Relaxed structures from a DFT study of CuI adsorbed on Al-terminated θ-CuAl2(001) precovered with 10.9 Al per nm²

They can include metastable forms and reference structures, such as a clean host or a free molecule. Learned potentials proposed many of the starting structures, and made any amorphous part.

A slab (Al80Cu25I), relaxed in rev-vdW-DF2 with the first 48 atoms held:
106
Lattice="12.0884 0 0 0 12.0884 0 0 0 25" pbc="T T F"
Al 3.979 0.957 6
Al 10.023 0.957 6
Al 0.957 2.065 6
Al 7.001 2.065 6
Al 5.088 3.979 6
Al 11.132 3.979 6
Al 2.065 5.088 6
Al 8.11 5.088 6
Al 3.979 7.001 6
Al 10.023 7.001 6
Al 0.957 8.11 6
Al 7.001 8.11 6
Al 5.088 10.023 6
Al 11.132 10.023 6
Al 2.065 11.132 6
Al 8.11 11.132 6
Cu 0 0 7.218
Cu 6.044 0 7.218
Cu 3.022 3.022 7.218
Cu 9.066 3.022 7.218
Cu 0 6.044 7.218
Cu 6.044 6.044 7.218
Cu 3.022 9.066 7.218
Cu 9.066 9.066 7.218
Al 2.065 0.957 8.435
Al 8.11 0.957 8.435
Al 5.088 2.065 8.435
Al 11.132 2.065 8.435
Al 0.957 3.979 8.435
Al 7.001 3.979 8.435
Al 3.979 5.088 8.435
Al 10.023 5.088 8.435
Al 2.065 7.001 8.435
Al 8.11 7.001 8.435
Al 5.088 8.11 8.435
Al 11.132 8.11 8.435
Al 0.957 10.023 8.435
Al 7.001 10.023 8.435
Al 3.979 11.132 8.435
Al 10.023 11.132 8.435
Cu 0 0 9.653
Cu 6.044 0 9.653
Cu 3.022 3.022 9.653
Cu 9.066 3.022 9.653
Cu 0 6.044 9.653
Cu 6.044 6.044 9.653
Cu 3.022 9.066 9.653
Cu 9.066 9.066 9.653
Al 2.054 11.159 10.749
Al 3.966 0.995 10.801
Al 0.95 2.074 10.81
Al 6.964 2.073 10.828
Al 11.151 3.95 10.811
Al 8.137 5.105 10.801
Al 3.961 6.975 10.815
Al 10.058 7.019 10.842
Al 6.998 8.084 10.796
Al 5.08 9.993 10.785
Al 11.153 9.976 10.785
Al 8.127 11.178 10.803
Al 10.048 1.008 10.866
Al 5.05 4.015 10.856
Al 2.06 5.077 10.907
Al 1.002 8.058 10.86
Cu 9.052 3.013 12.114
Cu 3.021 3.056 12.135
Cu 0.042 6.05 12.116
Cu 6.079 6.031 12.126
Cu 3.019 9.085 12.116
Cu 9.063 9.078 12.115
Cu 5.984 12.054 12.127
Cu 12.058 12.076 12.125
Al 3.722 11.312 12.915
Al 6.92 3.883 13.04
Al 10.08 5.068 13.049
Al 0.855 9.913 12.972
Al 6.851 9.854 12.957
Al 9.924 11.202 13.018
Al 8.201 6.979 13.087
Al 7.984 0.978 13.217
Al 1.839 1.169 13.241
Al 4.969 7.963 13.175
Al 5.014 1.974 13.27
Al 0.851 3.899 13.296
Al 3.987 5.17 13.295
Al 11 8.039 13.306
Al 11.068 1.982 13.376
Al 2.092 7.05 13.353
Al 5.793 11.642 14.725
Al 2.972 3.123 14.815
Al 9.034 3.128 14.769
Al 12.084 5.962 14.786
Al 3.285 9.32 14.808
Al 8.859 9.376 14.789
Al 0.029 11.785 14.81
Al 6.316 6.225 14.872
Al 2.739 11.965 15.338
Al 9.498 0.189 15.436
Al 5.645 3.745 15.395
Al 9.062 5.764 15.411
Al 0.736 8.695 15.356
Al 6.088 8.975 15.41
Cu 4.706 1.53 15.818
Al 7.228 1.515 15.889
Al 10.529 7.818 16.136
I 3.361 0.439 17.879

A slab (Al80Cu25I), relaxed in rev-vdW-DF2 with the first 48 atoms held:
106
Lattice="12.0884 0 0 0 12.0884 0 0 0 25" pbc="T T F"
Al 3.979 0.957 6
Al 10.023 0.957 6
Al 0.957 2.065 6
Al 7.001 2.065 6
Al 5.088 3.979 6
Al 11.132 3.979 6
Al 2.065 5.088 6
Al 8.11 5.088 6
Al 3.979 7.001 6
Al 10.023 7.001 6
Al 0.957 8.11 6
Al 7.001 8.11 6
Al 5.088 10.023 6
Al 11.132 10.023 6
Al 2.065 11.132 6
Al 8.11 11.132 6
Cu 0 0 7.218
Cu 6.044 0 7.218
Cu 3.022 3.022 7.218
Cu 9.066 3.022 7.218
Cu 0 6.044 7.218
Cu 6.044 6.044 7.218
Cu 3.022 9.066 7.218
Cu 9.066 9.066 7.218
Al 2.065 0.957 8.435
Al 8.11 0.957 8.435
Al 5.088 2.065 8.435
Al 11.132 2.065 8.435
Al 0.957 3.979 8.435
Al 7.001 3.979 8.435
Al 3.979 5.088 8.435
Al 10.023 5.088 8.435
Al 2.065 7.001 8.435
Al 8.11 7.001 8.435
Al 5.088 8.11 8.435
Al 11.132 8.11 8.435
Al 0.957 10.023 8.435
Al 7.001 10.023 8.435
Al 3.979 11.132 8.435
Al 10.023 11.132 8.435
Cu 0 0 9.653
Cu 6.044 0 9.653
Cu 3.022 3.022 9.653
Cu 9.066 3.022 9.653
Cu 0 6.044 9.653
Cu 6.044 6.044 9.653
Cu 3.022 9.066 9.653
Cu 9.066 9.066 9.653
Al 3.989 1.006 10.808
Al 0.941 2.084 10.781
Al 11.148 3.956 10.796
Al 8.119 5.068 10.806
Al 3.976 6.995 10.822
Al 10.048 6.99 10.808
Al 6.979 8.097 10.793
Al 5.083 10.004 10.793
Al 11.152 9.978 10.796
Al 2.048 11.147 10.788
Al 8.129 11.162 10.816
Al 10.041 0.975 10.879
Al 6.981 2.058 10.854
Al 5.073 4.002 10.865
Al 2.075 5.099 10.874
Al 0.989 8.077 10.867
Cu 9.056 2.971 12.137
Cu 3.033 3.097 12.109
Cu 0.06 6.036 12.105
Cu 6.063 6.032 12.123
Cu 9.033 9.019 12.098
Cu 3.014 9.091 12.141
Cu 6.018 12.076 12.122
Cu 12.06 12.072 12.122
Al 3.806 11.287 12.94
Al 8.222 6.872 12.999
Al 6.869 9.915 13.004
Al 1.992 1.097 13.064
Al 6.925 3.887 13.11
Al 10.133 5.018 13.068
Al 0.854 9.922 13.061
Al 9.952 11.082 13.061
Al 4.972 7.996 13.207
Al 8.043 0.9 13.261
Al 4.99 1.975 13.279
Al 11.172 2.022 13.315
Al 0.906 3.911 13.265
Al 3.981 5.157 13.295
Al 2.126 7.039 13.301
Al 11.023 7.973 13.277
Al 9.108 3.133 14.748
Al 2.899 3.038 14.832
Al 0.065 5.914 14.78
Al 6.301 6.197 14.832
Al 8.768 9.021 14.757
Al 5.781 11.704 14.804
Al 3.36 9.502 14.941
Al 0.416 11.97 14.868
Cu 11.093 9.924 15.013
Al 9.934 0.439 15.268
Al 3.103 0.274 15.368
Al 5.398 3.776 15.431
Al 9.035 5.829 15.37
Al 0.984 8.448 15.429
Al 6.093 8.994 15.441
Al 7.005 1.768 15.715
Al 10.661 7.718 16.211
I 8.695 0.294 17.615

A slab (Al80Cu25I), relaxed in rev-vdW-DF2 with the first 48 atoms held:
106
Lattice="12.0884 0 0 0 12.0884 0 0 0 25" pbc="T T F"
Al 3.979 0.957 6
Al 10.023 0.957 6
Al 0.957 2.065 6
Al 7.001 2.065 6
Al 5.088 3.979 6
Al 11.132 3.979 6
Al 2.065 5.088 6
Al 8.11 5.088 6
Al 3.979 7.001 6
Al 10.023 7.001 6
Al 0.957 8.11 6
Al 7.001 8.11 6
Al 5.088 10.023 6
Al 11.132 10.023 6
Al 2.065 11.132 6
Al 8.11 11.132 6
Cu 0 0 7.218
Cu 6.044 0 7.218
Cu 3.022 3.022 7.218
Cu 9.066 3.022 7.218
Cu 0 6.044 7.218
Cu 6.044 6.044 7.218
Cu 3.022 9.066 7.218
Cu 9.066 9.066 7.218
Al 2.065 0.957 8.435
Al 8.11 0.957 8.435
Al 5.088 2.065 8.435
Al 11.132 2.065 8.435
Al 0.957 3.979 8.435
Al 7.001 3.979 8.435
Al 3.979 5.088 8.435
Al 10.023 5.088 8.435
Al 2.065 7.001 8.435
Al 8.11 7.001 8.435
Al 5.088 8.11 8.435
Al 11.132 8.11 8.435
Al 0.957 10.023 8.435
Al 7.001 10.023 8.435
Al 3.979 11.132 8.435
Al 10.023 11.132 8.435
Cu 0 0 9.653
Cu 6.044 0 9.653
Cu 3.022 3.022 9.653
Cu 9.066 3.022 9.653
Cu 0 6.044 9.653
Cu 6.044 6.044 9.653
Cu 3.022 9.066 9.653
Cu 9.066 9.066 9.653
Al 3.956 0.971 10.844
Al 10.034 0.998 10.828
Al 6.973 2.089 10.828
Al 11.173 3.951 10.786
Al 8.137 5.104 10.798
Al 3.957 6.98 10.79
Al 10.057 7.032 10.849
Al 6.997 8.093 10.782
Al 5.061 10.022 10.806
Al 11.156 9.988 10.801
Al 2.062 11.154 10.805
Al 8.124 11.17 10.791
Al 0.986 2.042 10.862
Al 5.058 4.012 10.865
Al 2.061 5.089 10.869
Al 0.998 8.099 10.862
Cu 12.037 0.014 12.101
Cu 3.004 3.049 12.135
Cu 9.073 3.032 12.099
Cu 6.101 6.015 12.123
Cu 0.05 6.119 12.109
Cu 3.029 9.093 12.105
Cu 9.077 9.089 12.123
Cu 5.999 12.068 12.126
Al 6.866 9.854 12.934
Al 10.089 5.097 13.019
Al 9.906 11.216 13.034
Al 5.123 2.124 13.128
Al 8.208 6.998 13.098
Al 5.017 7.97 13.108
Al 0.922 10.046 13.062
Al 3.784 11.281 13.121
Al 8.009 1.037 13.19
Al 11.164 2.095 13.205
Al 0.868 4.001 13.193
Al 7.066 3.975 13.205
Al 3.969 5.221 13.216
Al 11.093 8.15 13.298
Al 1.816 1.153 13.44
Al 2.079 7.098 13.37
Al 6.102 11.678 14.736
Al 9.257 3.075 14.787
Al 2.857 3.337 14.794
Al 12.066 5.979 14.768
Al 3.356 9.128 14.829
Al 8.842 9.326 14.795
Al 11.812 12.026 14.821
Al 6.317 6.203 14.873
Cu 2.009 11.209 15.084
Al 3.896 0.957 15.352
Al 5.427 3.75 15.407
Al 9.079 5.742 15.399
Al 0.767 8.792 15.415
Al 6.079 8.945 15.394
Al 9.163 0.018 15.481
Al 7.137 1.794 15.811
Al 10.566 7.819 16.122
I 2.937 12.045 17.579

A slab (Al80Cu25I), relaxed in rev-vdW-DF2 with the first 48 atoms held:
106
Lattice="12.0884 0 0 0 12.0884 0 0 0 25" pbc="T T F"
Al 3.979 0.957 6
Al 10.023 0.957 6
Al 0.957 2.065 6
Al 7.001 2.065 6
Al 5.088 3.979 6
Al 11.132 3.979 6
Al 2.065 5.088 6
Al 8.11 5.088 6
Al 3.979 7.001 6
Al 10.023 7.001 6
Al 0.957 8.11 6
Al 7.001 8.11 6
Al 5.088 10.023 6
Al 11.132 10.023 6
Al 2.065 11.132 6
Al 8.11 11.132 6
Cu 0 0 7.218
Cu 6.044 0 7.218
Cu 3.022 3.022 7.218
Cu 9.066 3.022 7.218
Cu 0 6.044 7.218
Cu 6.044 6.044 7.218
Cu 3.022 9.066 7.218
Cu 9.066 9.066 7.218
Al 2.065 0.957 8.435
Al 8.11 0.957 8.435
Al 5.088 2.065 8.435
Al 11.132 2.065 8.435
Al 0.957 3.979 8.435
Al 7.001 3.979 8.435
Al 3.979 5.088 8.435
Al 10.023 5.088 8.435
Al 2.065 7.001 8.435
Al 8.11 7.001 8.435
Al 5.088 8.11 8.435
Al 11.132 8.11 8.435
Al 0.957 10.023 8.435
Al 7.001 10.023 8.435
Al 3.979 11.132 8.435
Al 10.023 11.132 8.435
Cu 0 0 9.653
Cu 6.044 0 9.653
Cu 3.022 3.022 9.653
Cu 9.066 3.022 9.653
Cu 0 6.044 9.653
Cu 6.044 6.044 9.653
Cu 3.022 9.066 9.653
Cu 9.066 9.066 9.653
Al 3.969 0.997 10.813
Al 0.954 2.072 10.819
Al 6.964 2.068 10.804
Al 11.158 3.944 10.812
Al 8.15 5.109 10.789
Al 3.959 6.975 10.818
Al 10.064 7.012 10.849
Al 6.996 8.085 10.795
Al 5.076 9.993 10.795
Al 11.159 9.968 10.786
Al 2.047 11.156 10.771
Al 8.124 11.166 10.815
Al 10.049 1.001 10.879
Al 5.039 4.017 10.857
Al 2.06 5.067 10.918
Al 1.003 8.048 10.866
Cu 9.062 2.995 12.108
Cu 0.044 6.03 12.122
Cu 6.067 6.043 12.115
Cu 3.012 9.076 12.112
Cu 9.055 9.057 12.121
Cu 5.986 12.048 12.138
Cu 12.053 12.073 12.123
Cu 3.026 3.056 12.153
Al 6.924 3.892 12.947
Al 3.706 11.307 12.934
Al 6.833 9.833 12.963
Al 0.855 9.912 12.989
Al 9.956 11.16 13.042
Al 10.108 4.999 13.094
Al 8.218 6.93 13.077
Al 8.013 0.929 13.181
Al 1.844 1.154 13.224
Al 4.929 7.947 13.208
Al 5.043 1.987 13.255
Al 0.874 3.874 13.34
Al 3.989 5.152 13.325
Al 11.006 8.026 13.305
Al 11.043 1.973 13.419
Al 2.098 7.057 13.361
Al 5.763 11.629 14.738
Al 8.89 3.099 14.802
Al 0.011 5.964 14.79
Al 6.302 6.183 14.848
Al 8.845 9.346 14.789
Al 0.112 11.797 14.845
Al 3.03 3.079 14.88
Al 3.292 9.39 14.865
Al 2.844 0.023 15.421
Al 9.565 0.239 15.401
Al 5.943 3.613 15.357
Al 9.076 5.745 15.43
Al 0.749 8.689 15.368
Al 6.087 8.95 15.42
Cu 4.743 1.528 15.858
Al 7.273 1.312 16.147
Al 10.534 7.81 16.136
I 6.017 1.083 18.466

A slab (Al80Cu25I), relaxed in rev-vdW-DF2 with the first 48 atoms held:
106
Lattice="12.0884 0 0 0 12.0884 0 0 0 25" pbc="T T F"
Al 3.979 0.957 6
Al 10.023 0.957 6
Al 0.957 2.065 6
Al 7.001 2.065 6
Al 5.088 3.979 6
Al 11.132 3.979 6
Al 2.065 5.088 6
Al 8.11 5.088 6
Al 3.979 7.001 6
Al 10.023 7.001 6
Al 0.957 8.11 6
Al 7.001 8.11 6
Al 5.088 10.023 6
Al 11.132 10.023 6
Al 2.065 11.132 6
Al 8.11 11.132 6
Cu 0 0 7.218
Cu 6.044 0 7.218
Cu 3.022 3.022 7.218
Cu 9.066 3.022 7.218
Cu 0 6.044 7.218
Cu 6.044 6.044 7.218
Cu 3.022 9.066 7.218
Cu 9.066 9.066 7.218
Al 2.065 0.957 8.435
Al 8.11 0.957 8.435
Al 5.088 2.065 8.435
Al 11.132 2.065 8.435
Al 0.957 3.979 8.435
Al 7.001 3.979 8.435
Al 3.979 5.088 8.435
Al 10.023 5.088 8.435
Al 2.065 7.001 8.435
Al 8.11 7.001 8.435
Al 5.088 8.11 8.435
Al 11.132 8.11 8.435
Al 0.957 10.023 8.435
Al 7.001 10.023 8.435
Al 3.979 11.132 8.435
Al 10.023 11.132 8.435
Cu 0 0 9.653
Cu 6.044 0 9.653
Cu 3.022 3.022 9.653
Cu 9.066 3.022 9.653
Cu 0 6.044 9.653
Cu 6.044 6.044 9.653
Cu 3.022 9.066 9.653
Cu 9.066 9.066 9.653
Al 3.986 0.964 10.841
Al 10.046 0.991 10.831
Al 0.989 2.068 10.798
Al 6.969 2.093 10.826
Al 11.171 3.972 10.768
Al 8.11 5.096 10.81
Al 3.94 6.965 10.806
Al 10.028 7.032 10.832
Al 6.972 8.099 10.781
Al 5.033 10.034 10.83
Al 11.159 9.991 10.794
Al 2.073 11.144 10.844
Al 8.134 11.169 10.785
Al 5.068 4.002 10.874
Al 2.051 5.074 10.862
Al 0.987 8.094 10.875
Cu 12.071 0.033 12.124
Cu 3.052 3.038 12.105
Cu 9.103 3.041 12.081
Cu 6.07 6.001 12.131
Cu 0.004 6.085 12.095
Cu 2.987 9.091 12.148
Cu 9.054 9.096 12.119
Cu 6.046 12.074 12.124
Al 6.85 9.853 12.928
Al 11.341 2.272 13.038
Al 10.005 5.144 12.974
Al 2.06 0.987 13.14
Al 8.111 1.025 13.105
Al 8.141 7.036 13.146
Al 4.992 7.966 13.099
Al 0.849 10.005 13.109
Al 9.966 11.174 13.05
Al 7.048 3.917 13.216
Al 5.095 2.001 13.257
Al 1.103 4.124 13.347
Al 3.937 5.129 13.273
Al 2.018 6.965 13.329
Al 11.015 8.104 13.28
Al 3.96 11.176 13.264
Al 11.799 0.209 14.741
Al 9.412 3.01 14.71
Al 6.307 11.786 14.725
Al 2.928 2.883 14.813
Al 11.904 5.927 14.778
Al 6.195 6.156 14.841
Al 3.13 8.934 14.794
Al 8.772 9.4 14.812
Al 2.097 11.482 15.325
Al 5.338 3.712 15.439
Al 8.931 5.607 15.377
Al 0.591 8.564 15.415
Al 6.058 8.895 15.392
Al 9.15 0.046 15.461
Al 7.21 1.958 15.753
Cu 4.444 10.707 15.806
Al 10.338 7.729 16.116
I 3.22 0.027 17.673
